Relaxed point defects in Ca2I2O7 (C2/m)

Each is one defect in a periodic cell, named by the atoms that it adds and removes. Nearby atoms may have rearranged, and its site needn't be the most stable one. Unless it was free, the lattice is the bulk crystal's, which may come from another functional.

N in place of one O atom (Ca12I12NO41, charge -1), loosely relaxed in r2SCAN:
66
Lattice="-0.2242 8.6139 5.8206 -0.2242 -8.6139 5.8206 11.4694 4.307 -0.1211" pbc="T T T"
O 6.052 1.455 1.144
O 9.483 2.493 1.266
O 3.878 0.079 1.377
O 7.757 4.34 1.416
O 0.022 -0.414 1.931
I 9.594 4.196 2.028
I 5.576 0.08 2.255
O 3.858 4.35 2.538
O 7.365 0.104 3.244
I 5.686 4.328 3.441
I 9.502 8.771 3.417
I 1.873 -0.062 3.525
I 9.399 0.046 3.489
O 11.171 -0.005 4.214
O 3.602 -0.154 4.339
N 1.356 1.512 4.316
O 7.393 4.302 4.309
O 11.187 8.83 4.287
O 9.091 -1.462 4.48
O 5.212 2.88 4.468
O 9.015 7.388 4.544
O 9.127 1.457 4.635
O 5.23 5.706 4.584
O 1.303 -1.403 4.725
O 1.47 7.202 4.748
O 5.199 -2.964 4.777
Ca 3.659 -6.78 5.635
Ca -0.183 -6.205 5.715
Ca 3.539 1.74 5.691
Ca -0.191 2.618 5.737
Ca 7.451 6.096 5.73
Ca 7.391 11.198 5.732
Ca 7.421 -2.461 5.804
Ca 11.227 1.712 5.79
Ca 7.412 2.498 5.754
Ca 3.616 6.852 5.816
Ca 3.499 -1.863 5.922
Ca -0.231 6.3 6.055
O 9.599 -2.969 6.71
O 2.013 -5.67 6.784
O 5.669 1.487 6.855
O 9.684 5.702 6.897
O 5.681 -1.46 7.016
O 2.008 2.901 7.007
O 5.837 7.253 7.027
O 9.644 2.875 7.057
O 1.778 -2.816 7.2
O 7.484 4.321 7.193
O 2.098 5.692 7.163
O -0.173 -4.488 7.329
O 3.622 0.033 7.273
O -0.146 4.34 7.286
I 5.406 0.067 7.995
I 1.59 -4.435 8.064
I 9.193 4.348 8.052
O 7.436 0.087 8.228
I 1.54 4.257 8.157
O 11.004 4.35 9.024
O 3.335 4.172 9.19
I 1.574 -0.062 9.368
I 5.342 4.341 9.366
O 3.351 -0.058 10.086
O 7.114 4.402 10.074
O 8.764 1.598 10.227
O 5.191 2.722 10.236
O 1.35 1.516 10.279

N in place of one O atom (Ca12I12NO41, atomic moments summing to 0.7 μB), loosely relaxed in r2SCAN:
66
Lattice="-0.2242 8.6139 5.8206 -0.2242 -8.6139 5.8206 11.4694 4.307 -0.1211" pbc="T T T"
O 9.628 2.766 1.133
O 6.128 1.429 1.184
O 3.922 0.058 1.395
O 7.694 4.408 1.425
I 9.468 4.322 2.102
O 0.055 -0.182 2.334
I 5.613 0.065 2.298
O 3.836 4.382 2.635
O 7.36 0.071 3.327
I 1.815 -0.216 3.376
I 9.476 8.691 3.367
I 9.423 0.024 3.491
I 5.689 4.333 3.475
O 11.194 -0.024 4.189
N 1.245 1.419 4.185
O 7.425 4.289 4.294
O 11.166 8.756 4.251
O 3.414 0.036 4.427
O 9.03 7.247 4.433
O 8.919 10.063 4.442
O 9.128 -1.469 4.507
O 5.248 2.879 4.501
O 5.099 -2.907 4.638
O 1.325 -1.527 4.606
O 9.167 1.471 4.594
O 5.269 5.698 4.641
O 1.476 7.206 4.779
Ca 11.199 6.901 5.635
Ca 3.69 -6.82 5.67
Ca -0.155 -6.201 5.711
Ca 7.447 2.476 5.748
Ca 7.395 11.237 5.715
Ca 7.385 -2.381 5.765
Ca 11.235 1.696 5.779
Ca 3.635 1.83 5.798
Ca 7.458 6.066 5.761
Ca 3.63 6.827 5.845
Ca 11.21 10.508 5.786
Ca 3.471 -1.787 5.91
O 2.065 -5.622 6.763
O 9.597 -2.904 6.787
O 1.897 2.91 6.847
O 5.712 1.5 6.92
O 9.674 5.692 6.936
O 5.629 -1.452 6.971
O 9.678 2.864 7.056
O 1.964 5.729 7.098
O 5.877 7.228 7.091
O 1.791 -2.784 7.207
O 7.498 4.278 7.204
O -0.153 -4.485 7.3
O 3.629 0.082 7.318
O -0.222 4.329 7.272
I 5.417 0.047 8.008
I 1.603 -4.412 8.056
I 1.516 4.24 8.07
I 9.205 4.315 8.074
O 7.459 -0.019 8.156
O 3.42 4.117 8.785
O 11.008 4.331 9.049
I 5.369 4.368 9.309
I 1.595 -0.074 9.389
O 3.37 -0.091 10.104
O 7.104 4.46 10.105
O 1.379 1.505 10.296
O 5.141 2.821 10.286
